Relaxed crystal structures

Ta32Ge32C (R3), no spin, relaxed in r2SCAN:
{"group": "R3", "cell": {"a": 14.476, "c": 17.768}, "sites": [["Ta", "3a", 0, 0, 0.0554], ["Ta", "3a", 0, 0, 0.5591], ["Ta", "9b", 0.335, 0.1667, 0.2231], ["Ta", "9b", 0.1661, 0.331, 0.3906], ["Ta", "9b", 0.8764, 0.0102, 0.3175], ["Ta", "9b", 0.2163, 0.1772, 0.4845], ["Ta", "9b", 0.7131, 0.1758, 0.4843], ["Ta", "9b", 0.7111, 0.6722, 0.4849], ["Ta", "9b", 0.0467, 0.343, 0.6506], ["Ta", "9b", 0.0469, 0.843, 0.6503], ["Ta", "9b", 0.5462, 0.8428, 0.6503], ["Ta", "9b", 0.8793, 0.0088, 0.8168], ["Ge", "3a", 0, 0, 0.1999], ["Ge", "3a", 0, 0, 0.704], ["Ge", "9b", 0.3349, 0.1663, 0.3701], ["Ge", "9b", 0.1673, 0.3351, 0.5371], ["Ge", "9b", 0.7827, 0.8145, 0.269], ["Ge", "9b", 0.1169, 0.9765, 0.4461], ["Ge", "9b", 0.6147, 0.9812, 0.4345], ["Ge", "9b", 0.6151, 0.48, 0.4343], ["Ge", "9b", 0.9477, 0.1479, 0.6028], ["Ge", "9b", 0.9505, 0.6488, 0.6002], ["Ge", "9b", 0.4491, 0.6481, 0.6012], ["Ge", "9b", 0.783, 0.8138, 0.7676], ["C", "3a", 0, 0, 0.3635]]}
